Relaxed structures: amorphous SiO2/HfO2 with an oxide layer of 75% Mo and 25% Lu

Each slab has the added oxide between SiO2 below and HfO2 above. Learned potentials melted, quenched and relaxed it. DFT then relaxed only its middle, for up to 12 steps.

A slab (Hf24Lu2Mo6O117Si24), relaxed in r2SCAN:
173
Lattice="10.5 0 0 0 10.5 0 0 0 30" pbc="T T F"
O 0.204 5.249 5.09
O 2.096 7.242 5.223
O 9.776 2.42 5.345
O 10 7.893 5.446
O 7.37 8.236 5.428
O 7.091 1.838 5.491
O 4.869 7.239 5.559
O 8.949 10.359 5.554
Si 0.604 6.722 5.711
Si 10.411 3.842 5.927
Si 8.625 1.405 5.977
Si 8.78 8.806 6.027
O 4.255 3.054 6.095
Si 3.409 7.758 6.068
O 3.461 9.398 6.093
Si 6.324 7.329 6.281
Si 5.748 2.313 6.378
O 1.421 3.504 6.51
O 7.015 5.874 6.47
O 9.135 4.276 6.84
O 5.224 0.851 6.899
Si 2.862 2.906 7.017
Si 3.783 0.12 7.124
O 2.651 1.291 7.086
O 6.499 3.457 7.25
Si 7.624 4.631 7.294
O 0.657 6.54 7.328
O 3.221 7.095 7.546
O 8.755 1.414 7.62
O 6.136 8.044 7.745
O 8.639 8.682 7.676
Si 1.826 6.92 8.37
O 3.176 3.6 8.475
Si 7.291 8.768 8.635
O 3.758 9.966 8.585
O 7.843 4.937 8.858
O 7.026 10.352 8.883
Si 8.11 1.047 9.033
O 1.622 8.402 9.08
O 1.746 5.639 9.338
O 7.436 2.36 9.611
Si 2.666 9.515 9.69
Si 2.491 4.277 9.782
O 9.301 0.52 9.993
Si 7.477 3.912 10.072
O 7.574 8.162 10.137
O 2.11 0.409 10.306
O 5.919 4.189 10.388
O 1.618 3.075 10.495
O 3.528 4.898 10.846
O 3.296 8.676 10.966
Si 1.725 1.643 11.297
O 8.414 4.094 11.339
Si 4.978 4.768 11.521
Si 9.374 0.561 11.607
Si 7.67 8.557 11.721
O 0.607 5.895 11.787
O 0.349 1.141 11.992
O 5.601 6.145 12.119
O 9.062 9.462 12.07
O 8.313 1.494 12.307
O 6.358 9.269 12.273
O 2.828 1.873 12.485
O 4.784 3.724 12.735
Mo 2.825 8.406 12.747
O 7.923 7.283 12.761
O 5.671 1.291 13.141
O 1.271 9.071 13.144
Hf 8.421 3.303 13.211
O 2.725 6.745 13.22
Mo 0.907 5.346 13.34
Si 6.716 6.254 13.318
Si 3.483 3.063 13.395
O 10.264 3.981 13.516
O 2.369 4.22 13.622
O 4.105 9.213 13.63
O 7.303 4.84 13.734
Mo 5.846 10.319 13.914
Lu 9.729 8.652 14.32
O 0.183 6.556 14.47
O 7.671 10.156 14.534
O 5.971 6.898 14.603
O 8.338 2.236 14.935
O 3.944 2.614 14.881
O 10.027 0.049 15.315
O 5.064 0.134 15.406
Si 8.544 0.749 15.464
O 0.916 8.386 16.027
O 9.444 4.9 16.127
O 8.855 7.971 16.148
O 0.374 2.309 16.209
Mo 5.781 6.724 16.486
Mo 3.954 2.122 16.655
O 2.693 0.895 16.761
O 4.146 6.341 16.809
Hf 10.356 6.77 16.761
O 6.16 8.425 16.808
O 1.26 5.041 16.902
O 6.83 5.307 16.88
Hf 1.034 10.139 16.878
O 8.083 0.631 17.005
Mo 10.375 3.699 17.056
O 5.52 1.73 17.3
O 3.413 3.492 17.578
Lu 7.917 8.732 18.07
O 8.917 3.353 18.255
O 2.215 9.351 18.29
O 10.14 10.075 18.265
O 8.873 6.67 18.404
Hf 7.381 1.648 18.61
O 0.809 6.804 18.62
O 0.885 3.479 18.744
O 6.186 6.839 18.704
O 6.407 3.415 18.917
Hf 2.197 5.164 18.868
Hf 7.429 5.19 18.942
O 6.656 10.308 18.947
O 3.127 6.985 19.35
Si 2.467 8.473 19.572
O 4.034 1.504 19.866
O 8.936 1.467 19.992
O 3.817 4.751 19.965
Hf 10.05 6.8 20.212
O 9.076 8.611 20.232
Hf 4.952 3.174 20.308
Hf 10.137 3.187 20.287
O 8.995 4.996 20.346
Hf 5 6.94 20.317
Hf 5.213 10.41 20.329
Hf 10.161 10.357 20.261
O 3.784 8.968 20.383
O 1.184 8.576 20.632
O 1.086 5.146 20.672
O 6.289 5.248 20.731
O 0.859 1.548 20.763
O 6.401 1.615 20.792
O 6.206 8.513 20.828
O 5.137 3.338 22.394
O 10.388 3.337 22.389
O 5.138 6.837 22.39
O 10.387 6.843 22.391
O 5.137 10.337 22.393
O 10.389 10.338 22.392
O 2.416 3.341 22.588
O 7.664 3.334 22.588
O 2.415 6.843 22.583
O 7.665 6.839 22.589
O 2.417 10.342 22.586
O 7.666 10.335 22.591
Hf 1.302 1.591 22.874
Hf 6.551 1.585 22.877
Hf 1.302 5.092 22.871
Hf 6.552 5.086 22.876
Hf 1.299 8.592 22.872
Hf 6.551 8.587 22.877
Hf 3.888 3.339 23.979
Hf 9.139 3.336 23.975
Hf 3.885 6.84 23.974
Hf 9.138 6.839 23.977
Hf 3.885 10.338 23.977
Hf 9.139 10.336 23.979
O 10.433 1.59 24.347
O 10.434 5.091 24.344
O 5.176 8.587 24.345
O 10.429 8.592 24.347
O 2.74 1.591 24.403
O 5.182 1.587 24.351
O 7.992 1.587 24.404
O 2.742 5.092 24.398
O 5.184 5.091 24.35
O 7.994 5.086 24.399
O 2.735 8.591 24.402
O 7.987 8.588 24.41

A slab (Hf24Lu2Mo6O117Si24), relaxed in r2SCAN:
173
Lattice="10.5 0 0 0 10.5 0 0 0 30" pbc="T T F"
O 7.592 0.254 5.098
O 5.003 0.852 5.088
O 8.409 8.034 5.103
O 10.147 10.115 5.324
O 2.281 0.068 5.375
O 4.732 4.597 5.538
O 7.334 5.437 5.475
O 6.743 2.852 5.644
Si 8.635 9.6 5.626
Si 6.46 1.243 5.758
O 3.147 2.494 5.841
O 2.041 4.934 5.812
Si 3.574 0.929 5.887
O 9.927 5.965 5.908
Si 8.407 6.592 5.934
Si 6.264 4.363 6.093
Si 3.355 4.049 6.226
Si 0.918 10.482 6.273
Si 0.693 5.272 6.679
O 0.814 1.424 6.995
O 8.428 9.501 7.235
O 0.218 3.897 7.344
O 3.861 0.274 7.362
O 6.341 0.931 7.351
O 7.872 6.981 7.426
O 5.873 8.886 7.542
O 0.94 9.397 7.477
O 6.105 4.55 7.725
O 3.555 4.084 7.852
O 1.153 6.205 7.907
Si 7.405 8.448 7.93
Si 5.293 10.36 8.003
Si 0.314 2.493 8.085
O 9.287 2.164 8.478
Si 4.897 4.13 8.766
Si 0.407 9.42 9.022
O 1.251 2.593 9.411
Si 1.284 6.713 9.409
O 9.598 10.277 9.403
O 5.438 0.142 9.548
O 5.326 2.769 9.535
O 0.206 7.913 9.536
O 7.535 8.527 9.559
O 2.819 7.17 9.682
Si 9.064 1.249 9.812
O 1.617 10.025 9.874
O 4.551 5.137 9.967
O 7.552 1.429 10.278
Si 5.953 1.496 10.283
O 5.34 7.528 10.27
O 0.936 5.629 10.523
Si 4.082 6.583 10.505
Si 6.711 8.083 10.893
Si 0.995 2.327 11.011
O 9.991 1.716 11.062
O 3.811 9.77 11.15
Si 2.292 10.258 11.288
O 2.139 1.342 11.58
O 7.539 6.971 11.713
O 5.434 1.266 11.807
O 1.06 3.59 11.989
Si 0.576 5.122 12.009
O 6.273 9.258 11.958
O 3.754 6.507 12.097
O 9.488 5.231 12.173
Si 4.98 10.236 12.165
O 1.754 9.457 12.596
Si 8.209 5.975 12.815
O 1.416 5.879 13.186
O 7.187 4.951 13.459
O 4.206 10.143 13.603
O 3.64 4.293 13.656
Mo 3.229 5.956 13.822
Si 2.689 9.482 13.94
O 8.902 6.965 13.956
O 3.184 8.014 14.393
O 4.943 6.194 14.631
O 5.49 1.96 14.694
Lu 5.753 4.161 14.732
O 7.161 8.87 14.874
O 9.287 2.624 14.952
O 1.869 10.214 15.098
Mo 8.562 7.977 15.45
Lu 5.142 8.173 15.489
O 2.507 5.977 15.69
O 9.782 9.19 16.068
O 4.96 10.221 16.201
Mo 5.805 1.24 16.264
O 6.981 3.309 16.345
O 4.016 3.811 16.293
O 10.484 6.585 16.27
O 7.506 0.853 16.534
Mo 8.72 2.653 16.526
O 7.84 7.053 16.672
Hf 0.837 10.275 16.798
O 2.077 1.64 16.866
Mo 1.491 6.569 17.077
O 1.736 8.331 17.062
O 9.482 4.093 17.246
O 9.878 1.229 17.293
Mo 2.865 3.131 17.399
O 4.922 7.606 17.4
O 1.689 4.424 17.544
O 4.91 1.902 17.756
O 0.329 6.348 18.828
O 2.821 6.624 18.841
O 0.367 9.795 18.851
O 8.225 2.686 19.069
Hf 4.28 8.129 19.117
O 3.022 9.862 19.057
O 3.136 2.747 19.22
O 8.371 9.706 19.181
O 5.54 9.849 19.171
O 0.269 2.773 19.287
Hf 9.624 4.522 19.313
O 8.357 6.274 19.261
Hf 9.631 1.036 19.443
Hf 4.305 0.923 19.483
Hf 9.53 8.001 19.493
O 5.954 4.492 20.317
O 5.819 7.726 20.409
Hf 1.846 6.273 20.587
Hf 1.697 9.752 20.636
Hf 6.973 9.768 20.599
O 5.83 1.243 20.721
Hf 1.702 2.929 20.723
Hf 7.026 2.873 20.673
Hf 6.968 6.134 20.698
O 0.528 4.692 20.771
O 0.518 8.029 20.807
O 0.569 0.93 20.877
O 3.081 1.003 21.123
O 8.328 0.976 21.096
O 8.419 4.448 21.118
O 2.969 4.578 21.149
O 3.088 8.051 21.074
O 8.301 8.064 21.135
O 1.928 2.777 22.764
O 7.176 2.78 22.775
O 1.925 6.281 22.768
O 7.172 6.283 22.781
O 1.923 9.772 22.764
O 7.171 9.776 22.777
O 4.456 2.776 22.965
O 9.703 2.778 22.969
O 4.455 6.276 22.962
O 9.701 6.278 22.969
O 4.452 9.774 22.97
O 9.699 9.773 22.973
Hf 3.343 1.024 23.247
Hf 3.341 4.525 23.247
Hf 3.338 8.024 23.25
Hf 8.591 1.026 23.259
Hf 8.589 4.526 23.262
Hf 8.585 8.026 23.263
Hf 0.681 2.774 24.352
Hf 5.926 2.774 24.359
Hf 0.676 6.274 24.355
Hf 5.92 6.275 24.362
Hf 0.679 9.772 24.354
Hf 5.925 9.774 24.362
O 1.974 1.022 24.718
O 7.221 1.027 24.73
O 1.974 4.521 24.721
O 7.221 4.523 24.736
O 1.974 8.027 24.728
O 7.221 8.03 24.741
O 4.779 1.026 24.781
O 10.034 1.026 24.781
O 4.778 4.528 24.778
O 10.033 4.528 24.783
O 4.777 8.022 24.781
O 10.032 8.023 24.785

A slab (Hf24Lu2Mo6O117Si24), relaxed in r2SCAN:
173
Lattice="10.5 0 0 0 10.5 0 0 0 30" pbc="T T F"
O 1.678 7.81 5.007
O 2.26 10.498 5.24
O 1.025 2.388 5.45
O 1.518 5.007 5.505
O 9.948 6.637 5.472
O 4.038 8.484 5.659
O 7.526 5.428 5.778
Si 1.042 6.544 5.789
Si 2.509 8.99 5.765
Si 2.102 1.363 6.115
O 3.497 2.172 6.105
O 5.216 6.1 6.14
O 5.747 3.474 6.18
Si 0.705 3.779 6.225
O 9.637 4.157 6.198
O 5.687 0.768 6.265
Si 9.001 5.64 6.327
Si 6.244 4.941 6.626
Si 4.978 2.168 6.72
Si 4.938 7.596 6.668
O 6.199 8.6 6.94
O 2.074 9.091 7.318
O 1.365 6.654 7.388
Si 6.011 10.142 7.406
O 1.629 1.094 7.664
O 0.963 3.523 7.827
O 8.922 6.267 7.819
O 4.189 7.248 8.036
O 7.383 0.137 8.074
O 9.574 1.588 8.123
O 6.573 4.87 8.233
Si 1.471 7.997 8.313
O 4.911 2.234 8.363
O 4.709 10.22 8.432
Si 0.591 2.062 8.467
O 10.448 8.305 8.74
Si 8.236 1.189 8.942
O 7.47 2.599 9.051
Si 9.436 7.098 9.102
Si 4.62 0.993 9.456
Si 6.973 4.025 9.536
Si 3.903 7.433 9.618
O 2.327 7.783 9.657
O 8.26 7.853 9.93
O 0.843 2.082 10.03
O 10.189 6.054 10.111
O 2.926 3.78 10.188
O 4.287 6.04 10.316
O 8.521 0.64 10.438
O 3.29 1.268 10.352
O 5.625 3.839 10.471
O 7.968 4.872 10.46
O 4.635 8.557 10.486
O 5.668 0.468 10.632
Si 2.226 2.442 10.78
Si 4.161 4.553 10.851
Si 9.271 5.4 11.288
Si 5.487 9.536 11.438
Si 8.291 8.145 11.544
O 7.44 2.718 11.845
O 6.804 8.718 11.856
Si 8.84 0.448 12.03
O 2.06 5.78 11.964
O 9.996 4.199 12.067
O 9.275 9.349 12.053
O 8.754 6.697 12.183
O 1.741 2.678 12.296
O 4.355 4.177 12.419
O 9.962 1.496 12.509
Mo 6.145 3.436 12.686
O 4.669 9.874 12.806
Si 0.199 2.922 12.852
O 2.338 8.592 12.937
O 7.668 0.511 13.213
O 4.382 6.669 13.185
Mo 2.695 6.756 13.195
O 5.665 2.022 13.688
O 6.995 4.523 13.743
Si 3.419 9.533 13.74
O 2.602 0.421 14.168
O 0.191 3.212 14.416
O 7.005 7.051 14.559
O 1.992 6.307 14.839
Mo 6.986 1.104 14.9
O 3.751 8.77 15.145
O 8.586 1.485 15.526
O 6.405 10.102 15.603
O 3.36 2.457 15.741
O 5.39 4.798 15.714
Mo 6.921 5.774 15.659
Mo 2.1 0.514 15.955
O 6.2 2.325 16.032
O 1.232 9.46 16.038
O 8.42 4.897 16.063
Lu 9.724 3.135 16.252
Hf 2.014 7.574 16.345
O 0.867 1.543 16.694
Mo 4.526 3.287 16.702
Lu 5.219 8.743 16.86
O 3.457 0.223 17.023
O 6.61 6.855 17.202
O 3.538 4.611 17.33
O 0.64 6.831 17.429
O 3.628 7.374 17.454
O 4.79 2.291 18.181
O 9.634 2.835 18.45
O 5.191 9.868 18.713
O 9.286 10.408 18.787
O 5.572 4.773 18.908
O 2.093 2.153 19.015
Hf 3.697 5.915 19.034
O 1.879 10.161 18.968
Hf 0.243 1.223 19.123
O 1.864 4.845 19.064
O 8.941 5.444 19.077
Hf 3.638 0.815 19.203
Hf 0.376 6.242 19.326
Hf 7.03 6.201 19.255
O 5.17 7.167 19.831
O 7.5 8.056 19.819
O 2.305 7.216 19.852
O 7.321 2.635 20.335
Hf 9.014 3.693 20.336
O 10.409 7.954 20.26
Hf 8.92 9.398 20.387
Hf 2.031 3.513 20.541
Hf 5.588 3.512 20.538
Hf 1.744 8.968 20.536
Hf 5.657 9.013 20.463
O 3.953 2.265 20.665
O 0.163 2.484 20.728
O 3.733 4.887 20.902
O 3.72 9.981 20.88
O 0.232 5.001 21
O 7.157 5.117 20.984
O 7.163 10.268 21.015
O 0.229 10.394 20.982
O 1.968 3.83 22.627
O 5.471 3.83 22.628
O 8.971 3.831 22.63
O 1.97 9.08 22.616
O 5.467 9.082 22.616
O 8.971 9.085 22.614
O 1.969 1.106 22.811
O 5.47 1.106 22.814
O 8.97 1.111 22.812
O 1.97 6.354 22.822
O 5.471 6.354 22.82
O 8.97 6.357 22.81
Hf 0.219 5.239 23.111
Hf 3.72 5.24 23.112
Hf 7.221 5.239 23.112
Hf 0.219 10.491 23.098
Hf 3.718 10.49 23.096
Hf 7.22 10.493 23.097
Hf 1.97 2.572 24.206
Hf 5.47 2.572 24.208
Hf 8.97 2.573 24.21
Hf 1.97 7.828 24.203
Hf 5.471 7.829 24.203
Hf 8.971 7.827 24.197
O 0.22 1.423 24.629
O 3.718 1.423 24.627
O 7.22 1.423 24.631
O 0.221 3.865 24.583
O 3.719 3.865 24.581
O 7.219 3.865 24.584
O 0.215 6.678 24.632
O 3.72 6.678 24.635
O 7.224 6.679 24.632
O 0.219 9.118 24.569
O 3.718 9.119 24.57
O 7.216 9.118 24.566

A slab (Hf24Lu2Mo6O117Si24), relaxed in r2SCAN:
173
Lattice="10.5 0 0 0 10.5 0 0 0 31" pbc="T T F"
O 0.426 2.668 5.449
O 5.72 2.302 5.514
O 3.056 2.138 5.571
O 8.345 2.953 5.602
O 6.562 4.777 6.08
Si 6.883 3.196 6.209
Si 9.728 3.36 6.31
Si 4.426 1.811 6.362
Si 1.737 2.535 6.405
O 10.031 4.957 6.435
O 4.343 6.039 6.404
O 3.531 8.483 6.482
O 1.696 6.511 6.583
O 4.562 0.267 6.739
Si 3.181 6.99 6.984
Si 5.746 5.693 7.129
O 1.871 3.975 7.173
Si 0.891 5.282 7.275
O 1.403 1.349 7.481
O 6.633 6.939 7.617
Si 4.098 9.515 7.605
O 4.299 2.592 7.785
O 6.863 2.815 7.804
O 9.836 2.84 7.864
O 9.449 0.381 8.339
Si 0.095 1.511 8.437
O 5.412 4.876 8.49
O 5.341 8.984 8.494
Si 5.512 3.273 8.604
O 3.284 7.019 8.619
O 7.892 8.933 8.666
O 0.522 5.616 8.813
Si 6.588 8.017 8.821
O 2.936 9.624 8.757
Si 8.543 10.186 9.485
Si 2.886 8.162 9.701
O 0.547 1.955 9.951
O 5.373 2.72 10.077
O 7.59 0.834 10.198
O 6.628 7.24 10.203
Si 0.968 5.834 10.338
O 1.62 7.354 10.392
O 1.69 4.366 10.717
O 9.463 9.613 10.687
O 2.936 1.761 10.827
O 3.886 8.279 10.944
Si 1.55 2.73 10.988
Si 4.492 1.975 11.202
O 10.233 6.022 11.361
O 5.761 5.135 11.504
O 5.461 0.743 11.666
Si 7.069 1.157 11.739
Si 6.465 6.603 11.664
O 6.991 2.747 12.34
O 7.854 6.149 12.331
Si 9.393 9.754 12.311
O 4.428 3.011 12.438
O 1.18 2.483 12.539
O 8.058 0.209 12.637
Si 5.78 3.908 12.59
Si 9.357 6.622 12.573
O 5.806 7.796 12.55
Si 4.201 8.187 12.556
O 9.301 8.209 12.848
O 0.226 10.329 12.95
O 3.59 9.518 13.19
O 3.674 6.834 13.324
Lu 2.09 0.485 13.406
O 9.897 5.834 13.902
O 5.464 4.747 13.965
O 2.756 4.598 14.167
Si 4.016 5.529 14.234
Lu 1.004 3.631 14.436
O 2.336 1.998 15.135
O 1.121 7.395 15.094
Si 10.435 6.26 15.396
O 6.525 9.591 15.394
O 1.758 10.063 15.392
O 10.159 2.247 15.566
O 4.223 6.016 15.817
O 0.429 4.925 16.03
Mo 0.627 8.906 16.048
O 9.526 9.948 15.968
O 9.454 7.312 16.206
O 4.297 0.186 16.327
O 7.567 1.629 16.32
Mo 9.176 1.19 16.542
Mo 3.121 1.498 16.708
Mo 5.678 9.422 16.834
O 3.978 2.848 17.211
O 6.803 7.769 17.198
O 4.247 8.196 17.351
Mo 4.174 6.366 17.59
O 1.198 8.68 17.604
Mo 8.391 7.327 17.951
O 2.146 0.955 18.116
O 5.591 5.486 18.147
O 2.644 5.693 18.103
O 6.28 10.421 18.115
O 9.16 5.734 18.216
O 9.637 1.154 18.278
O 9.221 8.696 18.557
O 7.582 6.932 19.733
O 4.147 6.832 19.802
O 4.231 1.527 19.954
O 7.533 1.534 20.002
O 0.645 4.293 20.033
O 0.658 6.836 20.01
O 4.161 9.52 19.97
Hf 2.552 0.246 20.114
Hf 9.199 0.211 20.099
O 4.117 4.336 20.142
O 7.641 4.39 20.127
O 0.658 9.89 20.12
O 7.535 9.55 20.159
Hf 5.862 5.498 20.29
Hf 9.467 5.542 20.286
Hf 2.36 5.614 20.29
Hf 5.881 0.359 20.362
O 9.595 1.772 21.347
O 2.201 1.793 21.364
Hf 4.127 2.894 21.5
Hf 7.635 2.909 21.492
Hf 4.146 8.164 21.486
Hf 0.636 8.275 21.469
Hf 0.633 3.042 21.599
Hf 7.619 8.145 21.557
O 2.429 7.043 21.734
O 5.896 6.979 21.692
O 9.331 7.017 21.687
O 5.875 1.778 21.845
O 9.361 9.53 21.942
O 2.446 9.557 21.924
O 2.365 4.307 22.001
O 5.882 4.26 21.971
O 9.394 4.273 22.002
O 5.819 9.535 21.999
O 4.129 3.138 23.647
O 0.626 8.389 23.64
O 4.128 8.39 23.64
O 7.632 8.384 23.642
O 0.627 3.137 23.65
O 7.637 3.135 23.651
O 0.626 0.416 23.834
O 4.131 0.416 23.836
O 7.63 0.412 23.831
O 0.625 5.663 23.842
O 4.126 5.662 23.843
O 7.629 5.662 23.843
Hf 2.374 4.548 24.133
Hf 9.377 4.545 24.137
Hf 5.877 4.55 24.134
Hf 2.377 9.801 24.12
Hf 5.879 9.799 24.124
Hf 9.378 9.795 24.12
Hf 0.627 1.88 25.23
Hf 4.13 1.884 25.229
Hf 7.63 1.878 25.229
Hf 0.626 7.137 25.226
Hf 4.125 7.138 25.227
Hf 7.628 7.135 25.229
O 2.377 0.734 25.649
O 9.376 0.729 25.65
O 2.379 3.175 25.604
O 5.877 3.176 25.604
O 9.378 3.172 25.612
O 2.374 8.429 25.592
O 5.874 8.43 25.598
O 9.377 8.427 25.598
O 5.882 0.734 25.652
O 2.374 5.988 25.657
O 5.877 5.99 25.656
O 9.375 5.986 25.659

A slab (Hf24Lu2Mo6O117Si24), relaxed in r2SCAN:
173
Lattice="10.5 0 0 0 10.5 0 0 0 30" pbc="T T F"
O 8.34 2.939 5.024
O 9.342 5.638 5.263
O 2.795 9.296 5.454
O 4.373 0.968 5.612
O 0.444 3.66 5.622
O 0.24 7.899 5.587
Si 9.357 4.074 5.71
O 2.63 5.498 5.728
O 7.881 7.636 5.984
O 5.598 9.187 6.034
Si 9.432 7.019 6.13
O 2.979 3.093 6.228
O 5.832 3.13 6.152
Si 4.148 9.952 6.159
O 5.072 6.774 6.321
Si 1.552 8.604 6.326
Si 7.42 2.819 6.432
Si 1.805 4.212 6.353
Si 4.413 2.364 6.46
Si 6.339 7.835 6.598
Si 3.541 6.37 6.776
O 8.438 3.956 7.108
O 2.469 7.542 7.191
O 0.802 9.751 7.19
O 7.462 1.465 7.365
O 9.897 6.681 7.671
O 1.189 4.68 7.81
O 3.784 10.035 7.752
O 4.423 2.023 8.048
O 3.766 5.393 8.051
O 6.7 7.83 8.175
Si 0.62 0.262 8.429
O 9.77 1.144 8.416
O 1.883 1.278 8.43
Si 3.447 0.871 8.613
Si 0.252 5.694 8.671
Si 8.202 1.289 8.819
O 5.704 4.169 9.434
O 9.64 4.841 9.5
Si 4.417 5.156 9.505
O 7.69 2.535 9.674
O 8.076 0.034 9.831
O 1.066 6.492 9.815
Si 6.492 7.422 9.761
O 0.576 9.848 9.783
O 5.118 6.562 9.964
O 7.893 6.714 10.062
O 3.923 0.637 10.155
O 3.141 8.684 10.157
O 3.259 4.501 10.426
Si 6.702 3.487 10.498
Si 8.752 5.507 10.679
O 6.362 8.51 11.005
O 7.679 4.492 11.303
Si 8.582 0.407 11.358
Si 0.804 6.559 11.435
Si 0.503 9.52 11.36
Mo 3.503 9.766 11.373
O 9.674 1.61 11.474
O 5.811 2.772 11.62
O 0.934 3.474 11.676
Si 2.376 4.263 11.788
O 9.794 6.072 11.781
O 0.967 8.084 11.846
O 9.497 9.679 11.918
O 1.861 10.35 11.959
O 7.2 0.671 12.086
O 1.938 5.762 12.244
O 4.34 8.573 12.492
Si 5.953 1.529 12.626
Si 10.416 2.541 12.635
Si 5.99 8.307 12.612
O 4.463 0.801 12.68
O 3.314 3.527 12.852
O 6.393 6.855 13.251
O 1.007 1.734 13.564
O 9.26 3.084 13.586
O 6.471 9.344 13.7
Hf 2.907 1.86 13.882
O 6.295 1.86 14.164
O 2.274 8.741 14.533
O 5.701 4.515 14.838
O 8.583 7.937 14.834
O 8.36 5.283 14.896
Mo 7.423 6.74 14.896
Lu 7.749 3.21 15.098
O 3.499 6.362 15.114
O 3.585 0.616 15.265
Lu 5.704 10.465 15.29
O 3.092 3.248 15.421
Mo 4.123 4.738 15.553
Mo 2.951 8.179 15.966
O 4.716 8.729 16.335
O 9.982 9.728 16.309
O 8.607 1.56 16.354
O 6.667 6.788 16.57
O 5.461 1.467 16.782
O 7.248 9.652 16.938
O 1.768 7.336 16.995
Mo 8.853 0.067 17.226
O 2.406 9.629 17.172
Hf 3.375 0.953 17.289
O 7.081 3.749 17.258
O 4.408 4.898 17.254
O 1.658 1.758 17.699
O 0.289 5.53 17.846
Hf 6.346 5.401 18.23
Hf 6.187 2.279 18.404
Hf 5.998 8.805 18.426
Hf 1.114 8.639 18.555
O 9.823 7.864 18.698
O 4.66 10.187 18.725
O 9.967 0.07 18.774
O 4.098 2.145 18.826
O 5.074 7.106 18.885
O 7.583 1.003 19.044
O 10.394 3.327 19.23
Mo 0.623 4.912 19.366
O 7.676 6.096 19.399
Hf 0.932 1.537 19.543
O 5.716 3.957 19.462
O 2.396 4.613 19.622
O 1.969 10.21 19.701
O 2.028 7.39 19.758
O 7.413 8.905 19.881
Hf 8.867 7.346 20.322
Hf 3.735 0.325 20.541
Hf 3.934 3.511 20.491
Hf 3.79 7.144 20.536
Hf 8.672 0.098 20.584
O 2.421 2.018 20.753
O 10.227 5.755 20.768
O 9.976 1.538 20.988
O 4.559 8.935 21.016
O 9.871 9.038 21.047
O 5.03 1.812 21.089
O 4.533 5.411 21.094
O 3.529 0.16 22.674
O 8.78 0.159 22.664
O 3.529 3.658 22.673
O 8.78 3.658 22.664
O 3.53 7.157 22.675
O 8.781 7.157 22.663
O 0.806 0.153 22.865
O 6.055 0.153 22.869
O 0.807 3.655 22.864
O 6.055 3.653 22.869
O 0.808 7.155 22.862
O 6.055 7.153 22.867
Hf 10.194 1.904 23.149
Hf 10.194 5.404 23.148
Hf 10.194 8.903 23.148
Hf 4.942 1.904 23.161
Hf 4.942 5.403 23.16
Hf 4.943 8.903 23.159
Hf 7.531 7.152 24.25
Hf 2.277 0.153 24.257
Hf 7.531 0.152 24.251
Hf 2.277 3.653 24.256
Hf 7.531 3.653 24.251
Hf 2.276 7.153 24.256
O 3.571 1.907 24.633
O 8.824 1.906 24.621
O 3.571 5.404 24.632
O 8.824 5.405 24.619
O 3.572 8.906 24.63
O 8.823 8.905 24.618
O 1.13 1.904 24.677
O 6.384 1.903 24.682
O 1.13 5.405 24.678
O 6.384 5.403 24.681
O 1.129 8.902 24.678
O 6.383 8.902 24.682
